Relaxed crystal structures

Cu2BeSiS4 (I-4), relaxed in r2SCAN:
{"group": "I-4", "cell": {"a": 5.167, "c": 9.921}, "sites": [["Cu", "2a", 0, 0, 0], ["Cu", "2c", 0, 0.5, 0.25], ["Be", "2d", 0, 0.5, 0.75], ["Si", "2b", 0, 0, 0.5], ["S", "8g", 0.276, 0.2481, 0.1268]]}

CuBe2BS4 (I-4), relaxed in r2SCAN:
{"group": "I-4", "cell": {"a": 4.842, "c": 9.759}, "sites": [["Cu", "2a", 0, 0, 0], ["Be", "2c", 0, 0.5, 0.25], ["B", "2d", 0, 0.5, 0.75], ["Be", "2b", 0, 0, 0.5], ["S", "8g", 0.2785, 0.2454, 0.1345]]}

CuBe2BS4 (I-4), relaxed in HSEsol:
{"group": "I-4", "cell": {"a": 4.808, "c": 9.693}, "sites": [["Cu", "2a", 0, 0, 0], ["Be", "2c", 0, 0.5, 0.25], ["B", "2d", 0, 0.5, 0.75], ["Be", "2b", 0, 0, 0.5], ["S", "8g", 0.2797, 0.2459, 0.135]]}

CuBe2BS4 (I-42m), relaxed in r2SCAN:
{"group": "I-42m", "cell": {"a": 4.934, "c": 9.361}, "sites": [["Cu", "2a", 0, 0, 0], ["B", "2b", 0, 0, 0.5], ["Be", "4d", 0, 0.5, 0.25], ["S", "8i", 0.2773, 0.2773, 0.1241]]}

Cu2BeSiS4 (I-42m), relaxed in r2SCAN:
{"group": "I-42m", "cell": {"a": 5.006, "c": 10.597}, "sites": [["Be", "2a", 0, 0, 0], ["Si", "2b", 0, 0, 0.5], ["Cu", "4d", 0, 0.5, 0.25], ["S", "8i", 0.2493, 0.2493, 0.1158]]}

CuBe2AlS4 (I-4), relaxed in r2SCAN:
{"group": "I-4", "cell": {"a": 5.087, "c": 10.062}, "sites": [["Cu", "2a", 0, 0, 0], ["Be", "2c", 0, 0.5, 0.25], ["Al", "2d", 0, 0.5, 0.75], ["Be", "2b", 0, 0, 0.5], ["S", "8g", 0.2527, 0.2761, 0.125]]}

CuBe2AlTe4 (I-4), relaxed in r2SCAN:
{"group": "I-4", "cell": {"a": 5.851, "c": 11.643}, "sites": [["Cu", "2a", 0, 0, 0], ["Be", "2c", 0, 0.5, 0.25], ["Al", "2d", 0, 0.5, 0.75], ["Be", "2b", 0, 0, 0.5], ["Te", "8g", 0.2457, 0.2706, 0.122]]}

CuBe2BSe4 (I-42m), relaxed in r2SCAN:
{"group": "I-42m", "cell": {"a": 5.23, "c": 9.964}, "sites": [["Cu", "2a", 0, 0, 0], ["B", "2b", 0, 0, 0.5], ["Be", "4d", 0, 0.5, 0.25], ["Se", "8i", 0.2742, 0.2742, 0.1244]]}

CuBe2BS4 (Pmn21), relaxed in r2SCAN:
{"group": "Pmn2_1", "cell": {"a": 6.929, "b": 5.833, "c": 5.656}, "sites": [["Cu", "2a", 0, 0.8409, 0], ["B", "2a", 0, 0.1819, 0.4923], ["Be", "4b", 0.2511, 0.3271, -0.0057], ["S", "4b", 0.2259, 0.3336, 0.3694], ["S", "2a", 0, 0.1973, 0.8378], ["S", "2a", 0, 0.8622, 0.3953]]}

CuBe2BS4 (P-42m), relaxed in r2SCAN:
{"group": "P-42m", "cell": {"a": 4.92, "c": 4.735}, "sites": [["Cu", "1a", 0, 0, 0], ["B", "1d", 0.5, 0.5, 0], ["Be", "2f", 0.5, 0, 0.5], ["S", "4n", 0.2706, 0.2706, 0.2447]]}

Cu2BeSiS4 (P-42m), relaxed in r2SCAN:
{"group": "P-42m", "cell": {"a": 5.001, "c": 5.303}, "sites": [["Be", "1a", 0, 0, 0], ["Si", "1d", 0.5, 0.5, 0], ["Cu", "2f", 0.5, 0, 0.5], ["S", "4n", 0.2483, 0.2483, 0.2313]]}
